Relaxed structures from a DFT study of S on Ti's site in free-standing monolayer TiS3

They can include metastable forms and reference structures, such as a clean host or a free molecule. Learned potentials proposed many of the starting structures, and made any amorphous part.

A slab (S145Ti47, charge -1, net moment 1 μB), relaxed in HSE06:
192
Lattice="20.373 0 0 0 20.0266 0 0 0 22" pbc="T T F"
S 0 1.467 8.049
S 0 16.479 8.01
S 10.187 18.516 8.043
S 3.425 1.471 8.066
S 6.796 1.489 8.066
S 10.187 1.492 8.057
S 13.578 1.489 8.067
S 16.948 1.471 8.067
S 0 3.489 8.134
S 3.399 3.5 8.066
S 6.786 3.515 8.065
S 10.187 3.518 8.054
S 13.588 3.515 8.066
S 16.974 3.5 8.066
S 0 6.48 8.108
S 3.382 6.47 8.111
S 6.784 6.487 8.08
S 10.186 6.49 8.076
S 13.589 6.487 8.08
S 16.991 6.47 8.111
S 0 8.505 8.109
S 3.382 8.496 8.088
S 6.782 8.513 8.082
S 10.187 8.515 8.075
S 13.591 8.513 8.082
S 16.991 8.496 8.089
S 0 11.482 8.066
S 3.403 11.476 8.081
S 6.793 11.487 8.078
S 10.186 11.487 8.078
S 13.58 11.487 8.078
S 16.97 11.476 8.081
S 0 13.509 8.094
S 3.391 13.502 8.074
S 6.786 13.513 8.077
S 10.186 13.513 8.072
S 13.586 13.513 8.077
S 16.981 13.502 8.074
S 3.409 16.494 8.079
S 6.792 16.494 8.067
S 10.187 16.49 8.059
S 13.581 16.494 8.067
S 16.964 16.494 8.079
S 0 18.501 8.145
S 3.355 18.519 8.102
S 6.772 18.52 8.061
S 13.601 18.52 8.061
S 17.018 18.519 8.102
Ti 1.751 2.454 9.545
Ti 8.493 2.504 9.548
Ti 11.88 2.504 9.548
Ti 18.622 2.454 9.546
Ti 8.489 17.51 9.542
Ti 11.884 17.51 9.542
Ti 5.109 2.498 9.568
Ti 15.264 2.498 9.569
Ti 1.694 7.496 9.598
Ti 5.091 7.495 9.577
Ti 8.487 7.501 9.565
Ti 11.886 7.501 9.565
Ti 15.282 7.495 9.577
Ti 18.679 7.496 9.598
Ti 1.701 12.488 9.566
Ti 5.093 12.499 9.568
Ti 8.488 12.503 9.564
Ti 11.884 12.503 9.564
Ti 15.28 12.499 9.568
Ti 18.672 12.488 9.566
Ti 1.67 17.443 9.594
Ti 18.703 17.443 9.594
Ti 5.088 17.509 9.565
Ti 15.285 17.509 9.565
S 1.711 14.975 10.447
S 8.489 15.006 10.449
S 11.884 15.006 10.449
S 18.662 14.975 10.447
S 8.501 20.018 10.421
S 11.872 20.018 10.422
S 1.727 0.029 10.481
S 18.646 0.029 10.48
S 1.671 4.96 10.518
S 5.088 5.001 10.468
S 8.488 5.004 10.453
S 11.885 5.004 10.453
S 15.285 5.001 10.468
S 18.702 4.961 10.518
S 1.697 9.995 10.473
S 5.091 10.001 10.466
S 8.488 10.003 10.461
S 11.885 10.003 10.461
S 15.282 10.001 10.466
S 18.676 9.995 10.473
S 5.094 15.005 10.456
S 15.278 15.005 10.457
S 5.109 20.021 10.453
S 15.264 20.02 10.454
S 0 2.478 11.295
S 3.416 2.501 11.333
S 6.802 2.502 11.314
S 10.186 2.503 11.303
S 13.571 2.502 11.314
S 16.957 2.501 11.334
S 3.396 7.495 11.339
S 6.792 7.501 11.326
S 10.186 7.503 11.319
S 13.581 7.501 11.326
S 16.977 7.496 11.339
S 0 12.494 11.32
S 3.396 12.5 11.324
S 6.792 12.504 11.32
S 10.186 12.506 11.317
S 13.581 12.504 11.32
S 16.977 12.5 11.324
S 0 17.397 11.295
S 3.4 17.506 11.327
S 6.802 17.509 11.302
S 10.187 17.51 11.294
S 13.572 17.509 11.302
S 16.973 17.506 11.327
S 0 7.512 11.362
S 0 0.467 12.005
Ti 6.82 0.013 12.182
Ti 10.187 0.013 12.179
Ti 13.553 0.013 12.183
Ti 3.403 4.997 12.239
Ti 6.797 4.997 12.215
Ti 10.186 4.999 12.208
Ti 13.576 4.997 12.215
Ti 16.97 4.997 12.239
Ti 0 10.019 12.233
Ti 3.397 10.009 12.225
Ti 6.792 10.002 12.217
Ti 10.186 10.002 12.214
Ti 13.581 10.002 12.218
Ti 16.976 10.009 12.225
Ti 0 15.01 12.197
Ti 3.392 15.018 12.216
Ti 6.79 15.014 12.206
Ti 10.187 15.015 12.202
Ti 13.583 15.014 12.207
Ti 16.981 15.018 12.217
Ti 0 5.105 12.309
Ti 3.453 20.008 12.272
Ti 16.921 20.008 12.273
S 1.666 0.992 13.592
S 18.708 0.993 13.592
S 8.496 1.009 13.693
S 11.877 1.009 13.693
S 5.101 3.972 13.702
S 8.492 3.983 13.702
S 11.881 3.983 13.702
S 15.272 3.972 13.702
S 5.113 5.997 13.728
S 8.495 6.009 13.702
S 11.877 6.009 13.702
S 15.26 5.997 13.728
S 1.698 9.02 13.732
S 5.095 8.987 13.702
S 8.49 8.991 13.705
S 11.883 8.991 13.705
S 15.278 8.987 13.702
S 18.674 9.02 13.732
S 1.702 11.045 13.701
S 5.098 11.013 13.717
S 8.491 11.017 13.703
S 11.882 11.017 13.703
S 15.275 11.013 13.717
S 18.671 11.045 13.701
S 1.707 14.036 13.723
S 5.103 13.993 13.687
S 8.493 14.002 13.691
S 11.881 14.002 13.691
S 15.27 13.993 13.687
S 18.666 14.036 13.723
S 5.086 16.019 13.712
S 8.488 16.028 13.694
S 11.885 16.028 13.694
S 15.287 16.019 13.712
S 1.682 16.067 13.66
S 18.69 16.067 13.66
S 5.259 18.988 13.676
S 8.53 19.011 13.654
S 11.843 19.011 13.655
S 15.114 18.988 13.677
S 5.11 0.977 13.763
S 15.264 0.977 13.764
S 1.691 4.027 13.774
S 18.682 4.027 13.774
S 1.74 6.055 13.752
S 18.633 6.054 13.753
S 2.069 19.096 13.99
S 18.306 19.096 13.989

A slab (S145Ti47, charge -1, net moment 1 μB), relaxed in HSE06:
192
Lattice="20.373 0 0 0 20.0266 0 0 0 22" pbc="T T F"
S 0 16.462 7.924
S 6.761 1.485 8.006
S 10.187 1.491 7.981
S 13.612 1.485 8.007
S 0 3.532 7.961
S 3.404 3.506 8.019
S 6.78 3.511 8.008
S 10.187 3.517 7.989
S 13.593 3.511 8.008
S 16.968 3.506 8.019
S 0 6.491 8.029
S 3.395 6.492 8.009
S 6.79 6.491 8.003
S 10.187 6.492 8.001
S 13.583 6.491 8.003
S 16.978 6.492 8.01
S 0 8.517 7.987
S 3.407 8.519 7.996
S 6.795 8.517 8.003
S 10.187 8.518 8.003
S 13.578 8.517 8.003
S 16.966 8.519 7.996
S 0 11.483 7.978
S 3.412 11.485 7.99
S 6.799 11.494 8
S 10.187 11.493 8.004
S 13.574 11.494 8.001
S 16.961 11.485 7.99
S 0 13.509 8.017
S 3.397 13.511 7.999
S 6.791 13.52 8.002
S 10.187 13.519 7.999
S 13.582 13.521 8.002
S 16.976 13.511 8
S 3.411 16.5 8.01
S 6.786 16.501 8.003
S 10.187 16.493 7.99
S 13.587 16.501 8.004
S 16.962 16.5 8.01
S 6.763 18.526 8.002
S 10.187 18.519 7.973
S 13.611 18.526 8.003
S 0 1.511 8.118
S 3.347 1.48 8.068
S 17.026 1.48 8.068
S 0 18.481 8.101
S 3.345 18.526 8.062
S 17.028 18.526 8.063
Ti 5.075 2.5 9.516
Ti 8.483 2.498 9.473
Ti 11.89 2.498 9.474
Ti 15.298 2.5 9.517
Ti 1.684 2.58 9.544
Ti 18.689 2.58 9.545
Ti 1.705 7.522 9.491
Ti 5.096 7.506 9.493
Ti 8.489 7.504 9.49
Ti 11.884 7.504 9.491
Ti 15.277 7.507 9.494
Ti 18.668 7.522 9.491
Ti 1.705 12.482 9.48
Ti 5.097 12.503 9.489
Ti 8.49 12.509 9.49
Ti 11.884 12.509 9.49
Ti 15.277 12.503 9.49
Ti 18.668 12.482 9.48
Ti 1.665 17.407 9.534
Ti 18.708 17.407 9.534
Ti 5.078 17.51 9.509
Ti 8.486 17.513 9.471
Ti 11.888 17.513 9.472
Ti 15.295 17.509 9.509
S 8.499 20.023 10.348
S 11.875 20.023 10.348
S 5.095 5.014 10.394
S 8.488 5.008 10.378
S 11.885 5.008 10.378
S 15.278 5.014 10.394
S 1.718 5.055 10.397
S 18.655 5.055 10.398
S 1.704 10.003 10.379
S 5.1 10.006 10.384
S 8.491 10.006 10.385
S 11.883 10.006 10.385
S 15.273 10.006 10.384
S 18.669 10.003 10.379
S 1.722 14.943 10.376
S 18.651 14.943 10.376
S 5.097 15 10.389
S 8.489 15.008 10.379
S 11.884 15.008 10.379
S 15.277 15 10.389
S 5.079 20.022 10.408
S 15.294 20.022 10.408
S 1.636 20.016 10.511
S 18.737 20.016 10.511
S 6.801 2.507 11.242
S 10.186 2.509 11.224
S 13.572 2.507 11.243
S 0 2.759 11.239
S 0 7.536 11.243
S 3.402 7.519 11.25
S 6.795 7.508 11.247
S 10.187 7.506 11.244
S 13.578 7.508 11.248
S 0 12.473 11.232
S 3.401 12.489 11.243
S 6.794 12.505 11.244
S 10.187 12.509 11.244
S 13.579 12.505 11.245
S 16.972 12.489 11.243
S 0 17.272 11.217
S 6.803 17.51 11.235
S 10.187 17.514 11.221
S 13.57 17.51 11.235
S 3.406 2.522 11.289
S 16.967 2.522 11.289
S 16.971 7.519 11.25
S 3.396 17.481 11.275
S 16.978 17.481 11.275
S 0 0.144 11.995
Ti 6.818 0.016 12.11
Ti 10.187 0.021 12.102
Ti 13.555 0.016 12.111
Ti 6.793 5.003 12.139
Ti 10.187 5.002 12.129
Ti 13.58 5.003 12.139
Ti 0 10.009 12.136
Ti 3.398 10.007 12.139
Ti 6.792 10.007 12.14
Ti 10.187 10.008 12.14
Ti 13.581 10.007 12.141
Ti 16.975 10.007 12.139
Ti 0 14.951 12.129
Ti 6.789 15.015 12.137
Ti 10.187 15.02 12.131
Ti 13.585 15.015 12.138
Ti 3.399 5.014 12.162
Ti 16.974 5.014 12.162
Ti 0 5.081 12.159
Ti 3.391 14.997 12.153
Ti 16.982 14.997 12.153
Ti 3.442 19.968 12.259
Ti 16.931 19.968 12.259
S 1.659 0.872 13.576
S 18.716 0.872 13.576
S 8.496 1.011 13.623
S 11.877 1.011 13.623
S 1.695 4.012 13.642
S 5.105 3.983 13.623
S 8.494 3.987 13.62
S 11.879 3.987 13.62
S 15.268 3.983 13.623
S 18.678 4.012 13.643
S 5.113 6.009 13.65
S 8.496 6.013 13.624
S 11.877 6.013 13.625
S 1.698 9.001 13.628
S 5.096 8.989 13.622
S 8.49 8.995 13.629
S 11.883 8.995 13.629
S 15.277 8.989 13.623
S 18.675 9.001 13.628
S 1.698 11.027 13.618
S 5.095 11.015 13.634
S 8.49 11.021 13.628
S 11.883 11.021 13.629
S 15.278 11.015 13.634
S 18.676 11.027 13.618
S 1.716 13.992 13.65
S 5.113 13.987 13.624
S 8.497 14.004 13.619
S 11.877 14.004 13.619
S 15.26 13.987 13.624
S 18.657 13.992 13.65
S 1.678 16.025 13.6
S 5.083 16.013 13.641
S 8.486 16.03 13.627
S 11.887 16.03 13.627
S 15.291 16.013 13.641
S 18.696 16.025 13.601
S 5.308 18.984 13.63
S 8.542 19.015 13.574
S 11.831 19.015 13.574
S 15.066 18.984 13.631
S 5.121 0.97 13.702
S 15.252 0.97 13.703
S 1.721 6.041 13.659
S 15.26 6.01 13.65
S 18.652 6.041 13.66
S 2.217 19.036 14.076
S 18.156 19.036 14.076

A slab (S145Ti47), relaxed in HSE06:
192
Lattice="20.373 0 0 0 20.0266 0 0 0 22" pbc="T T F"
S 0 16.474 8.008
S 10.186 18.511 8.045
S 0.001 1.463 8.059
S 3.426 1.465 8.08
S 6.795 1.484 8.073
S 10.186 1.487 8.062
S 13.578 1.484 8.072
S 16.947 1.464 8.079
S 0 3.485 8.144
S 3.401 3.494 8.069
S 6.787 3.51 8.07
S 10.187 3.513 8.058
S 13.587 3.51 8.07
S 16.974 3.493 8.069
S 0 6.48 8.11
S 3.384 6.469 8.117
S 6.785 6.487 8.084
S 10.187 6.489 8.08
S 13.588 6.486 8.084
S 16.989 6.468 8.117
S 0 8.505 8.118
S 3.381 8.493 8.094
S 6.782 8.511 8.087
S 10.187 8.514 8.08
S 13.592 8.511 8.087
S 16.993 8.493 8.093
S 0 11.481 8.066
S 3.404 11.475 8.083
S 6.793 11.486 8.08
S 10.186 11.485 8.08
S 13.579 11.485 8.08
S 16.969 11.474 8.082
S 0 13.506 8.096
S 3.391 13.5 8.076
S 6.787 13.51 8.079
S 10.186 13.51 8.075
S 13.586 13.51 8.079
S 16.981 13.499 8.076
S 3.41 16.491 8.078
S 6.793 16.491 8.069
S 10.186 16.486 8.061
S 13.579 16.49 8.068
S 16.962 16.489 8.078
S 0 18.494 8.143
S 3.354 18.514 8.103
S 6.772 18.515 8.062
S 13.6 18.515 8.062
S 17.018 18.513 8.101
Ti 18.622 2.449 9.548
Ti 1.752 2.451 9.549
Ti 8.495 2.498 9.549
Ti 11.879 2.498 9.548
Ti 8.489 17.505 9.542
Ti 11.884 17.504 9.541
Ti 5.113 2.494 9.571
Ti 15.26 2.493 9.571
Ti 1.695 7.496 9.599
Ti 5.093 7.495 9.579
Ti 8.488 7.5 9.567
Ti 11.885 7.5 9.566
Ti 15.28 7.494 9.579
Ti 18.678 7.495 9.599
Ti 1.701 12.487 9.566
Ti 5.093 12.498 9.568
Ti 8.489 12.501 9.564
Ti 11.884 12.501 9.564
Ti 15.279 12.497 9.568
Ti 18.672 12.486 9.566
Ti 1.67 17.436 9.59
Ti 18.702 17.436 9.59
Ti 5.088 17.504 9.564
Ti 15.284 17.503 9.563
S 1.711 14.972 10.447
S 18.661 14.971 10.447
S 8.502 20.019 10.424
S 11.871 20.018 10.424
S 1.727 0.032 10.482
S 18.647 0.031 10.482
S 1.668 4.96 10.52
S 5.089 4.997 10.468
S 8.489 5.001 10.453
S 11.885 5.001 10.453
S 15.285 4.996 10.468
S 18.706 4.959 10.52
S 1.697 9.99 10.476
S 5.091 9.995 10.469
S 8.488 9.997 10.463
S 11.885 9.997 10.463
S 15.282 9.994 10.469
S 18.676 9.989 10.476
S 5.094 15.002 10.458
S 8.488 15.002 10.451
S 11.884 15.002 10.451
S 15.278 15.001 10.457
S 5.111 20.021 10.456
S 15.262 20.021 10.455
S 0 2.471 11.3
S 3.415 2.502 11.337
S 6.802 2.501 11.317
S 10.187 2.503 11.305
S 13.571 2.501 11.316
S 16.959 2.501 11.336
S 3.397 7.49 11.341
S 6.793 7.495 11.328
S 10.187 7.498 11.322
S 13.58 7.495 11.328
S 16.976 7.489 11.341
S 0 12.489 11.321
S 3.396 12.496 11.325
S 6.792 12.5 11.322
S 10.186 12.501 11.32
S 13.581 12.499 11.322
S 16.976 12.495 11.325
S -0.001 17.397 11.291
S 3.399 17.505 11.326
S 6.801 17.508 11.303
S 10.186 17.508 11.296
S 13.572 17.507 11.303
S 16.973 17.504 11.326
S 0 7.507 11.364
S 0.001 0.461 12.016
Ti 6.821 0.007 12.187
Ti 10.187 0.006 12.183
Ti 13.553 0.006 12.186
Ti 3.408 4.994 12.239
Ti 6.8 4.993 12.216
Ti 10.187 4.995 12.209
Ti 13.573 4.993 12.216
Ti 16.966 4.993 12.239
Ti 0 10.021 12.237
Ti 3.398 10.01 12.229
Ti 6.793 10.002 12.222
Ti 10.187 10.001 12.218
Ti 13.581 10.002 12.222
Ti 16.975 10.009 12.229
Ti 0 15.008 12.198
Ti 3.391 15.016 12.219
Ti 6.789 15.012 12.21
Ti 10.186 15.011 12.206
Ti 13.583 15.011 12.21
Ti 16.981 15.015 12.219
Ti 0 5.098 12.311
Ti 3.453 20.002 12.276
Ti 16.92 20.001 12.275
S 1.664 0.988 13.597
S 18.71 0.986 13.595
S 8.496 1.002 13.696
S 11.878 1.002 13.696
S 5.104 3.969 13.699
S 8.493 3.98 13.699
S 11.88 3.98 13.699
S 15.27 3.968 13.698
S 5.112 5.995 13.724
S 8.496 6.005 13.7
S 11.878 6.005 13.7
S 15.262 5.994 13.723
S 1.739 6.051 13.747
S 18.634 6.05 13.747
S 1.699 9.021 13.735
S 5.095 8.988 13.705
S 8.489 8.991 13.708
S 11.884 8.99 13.708
S 15.278 8.987 13.705
S 18.674 9.02 13.735
S 1.702 11.046 13.702
S 5.098 11.013 13.718
S 8.491 11.016 13.705
S 11.882 11.015 13.705
S 15.274 11.012 13.718
S 18.671 11.045 13.702
S 1.706 14.036 13.723
S 5.102 13.992 13.688
S 8.492 14 13.693
S 11.881 13.999 13.693
S 15.271 13.991 13.688
S 18.666 14.035 13.723
S 5.085 16.017 13.713
S 8.487 16.024 13.697
S 11.885 16.024 13.696
S 15.287 16.016 13.713
S 1.681 16.065 13.659
S 18.691 16.064 13.659
S 5.261 18.984 13.679
S 8.53 19.006 13.657
S 11.843 19.006 13.656
S 15.113 18.984 13.679
S 5.11 0.972 13.766
S 15.264 0.971 13.765
S 1.695 4.024 13.77
S 18.679 4.023 13.77
S 2.074 19.093 13.992
S 18.3 19.091 13.988

A slab (S145Ti47), relaxed in HSE06:
192
Lattice="20.373 0 0 0 20.0266 0 0 0 22" pbc="T T F"
S 10.188 1.493 8.044
S 0.002 3.53 8.01
S 0.001 1.51 8.147
S 3.355 1.49 8.106
S 6.773 1.488 8.062
S 13.603 1.49 8.061
S 17.02 1.491 8.105
S 3.412 3.513 8.079
S 6.794 3.513 8.069
S 10.188 3.518 8.06
S 13.582 3.515 8.069
S 16.965 3.515 8.078
S 0 6.499 8.096
S 3.391 6.504 8.077
S 6.786 6.493 8.078
S 10.186 6.494 8.073
S 13.587 6.495 8.077
S 16.982 6.505 8.077
S 0.001 8.523 8.066
S 3.404 8.529 8.082
S 6.793 8.518 8.079
S 10.186 8.519 8.078
S 13.58 8.52 8.079
S 16.97 8.531 8.08
S 0.001 11.5 8.117
S 3.382 11.51 8.094
S 6.783 11.492 8.086
S 10.188 11.49 8.079
S 13.593 11.494 8.085
S 16.993 11.512 8.094
S 0.001 13.525 8.11
S 3.384 13.535 8.117
S 6.784 13.517 8.084
S 10.186 13.515 8.078
S 13.588 13.519 8.083
S 16.99 13.536 8.114
S 0.003 16.521 8.143
S 3.404 16.51 8.071
S 6.791 16.494 8.07
S 10.191 16.491 8.058
S 13.591 16.496 8.069
S 16.977 16.511 8.071
S 0.002 18.543 8.064
S 3.427 18.538 8.081
S 6.796 18.52 8.074
S 10.188 18.517 8.062
S 13.58 18.522 8.073
S 16.951 18.54 8.079
Ti 8.49 2.499 9.541
Ti 11.886 2.5 9.541
Ti 8.497 17.506 9.549
Ti 11.881 17.507 9.549
Ti 5.09 2.5 9.565
Ti 15.287 2.502 9.564
Ti 1.672 2.569 9.593
Ti 18.704 2.57 9.593
Ti 1.701 7.518 9.566
Ti 5.093 7.505 9.568
Ti 8.489 7.502 9.563
Ti 11.884 7.503 9.562
Ti 15.28 7.508 9.567
Ti 18.672 7.52 9.566
Ti 1.696 12.508 9.599
Ti 5.094 12.508 9.579
Ti 8.489 12.503 9.566
Ti 11.885 12.504 9.565
Ti 15.281 12.511 9.577
Ti 18.679 12.51 9.599
Ti 5.116 17.51 9.573
Ti 15.263 17.512 9.571
Ti 1.755 17.553 9.551
Ti 18.624 17.555 9.551
S 1.712 5.034 10.449
S 11.885 5.003 10.45
S 18.662 5.035 10.448
S 8.505 20.012 10.424
S 11.874 20.013 10.424
S 5.095 5.002 10.458
S 8.489 5.002 10.45
S 15.279 5.004 10.457
S 1.698 10.015 10.476
S 5.092 10.009 10.469
S 8.488 10.006 10.462
S 11.885 10.007 10.461
S 15.282 10.011 10.467
S 18.676 10.017 10.475
S 1.67 15.044 10.52
S 5.091 15.007 10.469
S 8.49 15.003 10.452
S 11.886 15.004 10.452
S 15.286 15.009 10.468
S 18.706 15.045 10.519
S 1.729 19.973 10.487
S 5.114 20.01 10.458
S 15.266 20.012 10.457
S 18.648 19.973 10.487
S 3.401 2.5 11.328
S 6.803 2.496 11.304
S 10.188 2.496 11.295
S 13.573 2.498 11.303
S 16.974 2.503 11.328
S 0.001 2.612 11.294
S 0 7.516 11.321
S 3.397 7.509 11.325
S 6.793 7.504 11.321
S 10.187 7.503 11.318
S 13.581 7.506 11.32
S 16.976 7.512 11.324
S 3.398 12.514 11.341
S 6.794 12.508 11.328
S 10.188 12.506 11.321
S 13.581 12.51 11.327
S 16.976 12.517 11.341
S 0.004 17.53 11.301
S 3.418 17.502 11.338
S 6.805 17.503 11.317
S 10.19 17.502 11.306
S 13.574 17.504 11.316
S 16.961 17.504 11.337
S 0 12.499 11.364
S 0.001 19.538 12.023
Ti 0 5 12.199
Ti 3.393 4.989 12.22
Ti 6.79 4.992 12.21
Ti 10.187 4.993 12.205
Ti 13.584 4.995 12.209
Ti 16.981 4.993 12.22
Ti 0 9.986 12.237
Ti 3.398 9.994 12.229
Ti 6.793 10.001 12.221
Ti 10.187 10.002 12.217
Ti 13.581 10.003 12.22
Ti 16.975 9.998 12.228
Ti 3.41 15.01 12.24
Ti 6.803 15.01 12.216
Ti 10.189 15.009 12.208
Ti 13.575 15.012 12.215
Ti 16.967 15.013 12.238
Ti 6.823 19.998 12.188
Ti 10.189 19.999 12.183
Ti 13.555 19.999 12.187
Ti 3.456 0.003 12.279
Ti 16.923 0.005 12.277
Ti 0.001 14.909 12.31
S 1.668 19.016 13.602
S 18.709 19.016 13.601
S 5.263 1.02 13.681
S 8.534 0.998 13.657
S 11.846 0.998 13.657
S 15.117 1.022 13.68
S 1.68 3.941 13.66
S 18.691 3.943 13.659
S 5.086 3.988 13.713
S 8.489 3.98 13.696
S 11.886 3.98 13.695
S 15.287 3.991 13.713
S 1.708 5.97 13.725
S 5.104 6.012 13.689
S 8.494 6.004 13.692
S 11.881 6.005 13.692
S 15.27 6.015 13.688
S 18.666 5.972 13.725
S 1.702 8.96 13.702
S 5.099 8.991 13.717
S 8.492 8.988 13.704
S 11.883 8.988 13.703
S 15.275 8.994 13.717
S 18.67 8.962 13.701
S 1.699 10.984 13.734
S 5.096 11.016 13.705
S 8.49 11.013 13.707
S 11.883 11.013 13.707
S 15.277 11.019 13.704
S 18.674 10.986 13.735
S 1.739 13.954 13.746
S 5.114 14.009 13.724
S 8.499 13.998 13.7
S 11.881 13.999 13.699
S 15.264 14.012 13.723
S 18.637 13.956 13.745
S 5.106 16.035 13.699
S 8.495 16.023 13.699
S 11.88 16.024 13.699
S 15.27 16.037 13.698
S 8.499 19.002 13.696
S 11.88 19.002 13.695
S 1.697 15.98 13.771
S 18.679 15.982 13.77
S 5.113 19.033 13.768
S 15.265 19.034 13.767
S 2.074 0.912 13.989
S 18.305 0.912 13.99

A slab (S145Ti47, charge -2), relaxed in HSE06:
192
Lattice="20.373 0 0 0 20.0266 0 0 0 22" pbc="T T F"
S -0.001 16.539 7.735
S 10.185 1.487 7.845
S 10.186 3.513 7.85
S 0 8.49 7.849
S -0.001 11.495 7.807
S 3.413 11.469 7.845
S 6.799 11.491 7.846
S 13.572 11.491 7.846
S 16.958 11.469 7.845
S 3.402 13.498 7.827
S 16.97 13.498 7.827
S 10.186 18.517 7.841
S 6.77 1.486 7.86
S 13.601 1.486 7.86
S 0 3.463 7.915
S 3.376 3.478 7.91
S 6.777 3.513 7.874
S 13.596 3.513 7.874
S 16.997 3.479 7.911
S -0.001 6.461 7.88
S 3.398 6.464 7.873
S 6.792 6.48 7.862
S 10.186 6.48 7.864
S 13.58 6.48 7.862
S 16.973 6.464 7.872
S 3.4 8.492 7.851
S 6.791 8.507 7.865
S 10.186 8.507 7.86
S 13.581 8.507 7.864
S 16.972 8.493 7.851
S 10.186 11.486 7.856
S 0 13.524 7.869
S 6.794 13.518 7.855
S 10.186 13.513 7.85
S 13.578 13.518 7.855
S 3.419 16.496 7.886
S 6.783 16.509 7.856
S 10.186 16.49 7.85
S 13.588 16.509 7.856
S 16.953 16.496 7.886
S 3.393 18.525 7.851
S 6.775 18.535 7.879
S 13.598 18.535 7.879
S 16.981 18.525 7.852
S 0 18.557 7.95
S -0.001 1.438 8.021
S 3.352 1.452 7.961
S 17.018 1.452 7.96
Ti 8.482 2.497 9.34
Ti 11.89 2.497 9.34
Ti 1.705 12.485 9.322
Ti 5.093 12.499 9.337
Ti 8.488 12.503 9.344
Ti 11.884 12.503 9.344
Ti 15.279 12.499 9.337
Ti 18.667 12.485 9.322
Ti 8.482 17.51 9.338
Ti 11.89 17.51 9.337
Ti 5.074 2.489 9.377
Ti 15.298 2.489 9.377
Ti 1.699 7.491 9.353
Ti 5.09 7.491 9.354
Ti 8.487 7.494 9.352
Ti 11.885 7.494 9.352
Ti 15.282 7.491 9.354
Ti 18.673 7.491 9.353
Ti 1.689 17.493 9.358
Ti 5.07 17.524 9.372
Ti 15.302 17.523 9.371
Ti 18.683 17.493 9.359
Ti 1.666 2.475 9.477
Ti 18.706 2.475 9.477
S 8.487 5.001 10.246
S 11.885 5.001 10.246
S 1.701 9.994 10.224
S 5.098 9.999 10.234
S 8.489 9.999 10.239
S 11.882 9.999 10.239
S 15.273 9.999 10.234
S 18.671 9.994 10.224
S 1.731 14.947 10.202
S 18.641 14.947 10.202
S 5.098 14.998 10.235
S 8.488 14.995 10.232
S 11.884 14.995 10.232
S 15.274 14.998 10.235
S 8.505 20.009 10.217
S 11.867 20.009 10.217
S 5.119 0 10.274
S 15.253 0 10.274
S 1.712 5.024 10.27
S 5.089 5.005 10.264
S 15.283 5.005 10.264
S 18.659 5.024 10.269
S 1.759 19.99 10.395
S 18.613 19.991 10.395
S 0 17.251 10.981
S 6.806 2.502 11.104
S 10.186 2.499 11.086
S 13.566 2.502 11.104
S -0.001 7.524 11.099
S 3.4 7.514 11.108
S 6.793 7.501 11.105
S 10.186 7.5 11.103
S 13.579 7.501 11.105
S 16.972 7.513 11.108
S -0.001 12.473 11.068
S 3.399 12.488 11.086
S 6.791 12.497 11.094
S 10.186 12.499 11.096
S 13.581 12.497 11.094
S 16.973 12.488 11.086
S 3.388 17.497 11.14
S 6.798 17.494 11.1
S 10.186 17.492 11.086
S 13.574 17.494 11.1
S 16.984 17.497 11.14
S 3.421 2.516 11.169
S 16.951 2.516 11.169
S -0.001 2.603 11.202
Ti -0.001 14.953 11.936
Ti 3.396 0.053 12.034
Ti 16.976 0.053 12.034
Ti -0.001 5.02 12.01
Ti 3.384 5.011 12.035
Ti 6.785 4.99 12.005
Ti 10.186 4.985 11.994
Ti 13.587 4.99 12.005
Ti 16.987 5.011 12.035
Ti -0.001 10.004 11.977
Ti 3.393 10.005 11.984
Ti 6.788 10.002 11.99
Ti 10.186 10 11.992
Ti 13.584 10.002 11.99
Ti 16.979 10.005 11.984
Ti 3.39 15.005 11.987
Ti 6.785 15.008 11.988
Ti 10.186 15.004 11.983
Ti 13.587 15.008 11.987
Ti 16.982 15.005 11.987
Ti 6.814 19.986 11.982
Ti 10.186 19.972 11.968
Ti 13.558 19.986 11.981
S 0 18.936 13.211
S 8.561 0.99 13.431
S 11.811 0.99 13.43
S 1.672 16.042 13.409
S 18.701 16.042 13.409
S 5.353 1.007 13.515
S 15.019 1.006 13.514
S 1.676 4.026 13.529
S 5.084 3.99 13.512
S 8.486 3.979 13.497
S 11.886 3.979 13.497
S 15.287 3.99 13.512
S 18.696 4.026 13.529
S 5.118 6.018 13.506
S 8.499 6.006 13.482
S 11.873 6.006 13.482
S 15.254 6.018 13.506
S 1.71 6.059 13.494
S 18.661 6.059 13.494
S 1.696 9.012 13.489
S 5.091 8.993 13.478
S 8.487 8.99 13.484
S 11.885 8.99 13.484
S 15.281 8.993 13.479
S 18.676 9.012 13.489
S 1.695 11.04 13.45
S 5.092 11.02 13.476
S 8.489 11.017 13.478
S 11.883 11.017 13.478
S 15.28 11.02 13.476
S 18.677 11.04 13.45
S 1.709 14.012 13.495
S 5.099 13.994 13.478
S 8.49 13.995 13.479
S 11.882 13.996 13.479
S 15.273 13.994 13.478
S 18.663 14.013 13.495
S 5.094 16.022 13.477
S 8.492 16.022 13.468
S 11.88 16.022 13.468
S 15.278 16.022 13.477
S 5.058 19.035 13.527
S 8.485 18.995 13.511
S 11.887 18.996 13.511
S 15.315 19.035 13.527
S 2.292 1.148 13.862
S 18.08 1.148 13.861
S 1.732 19.279 14.263
S 18.642 19.28 14.265
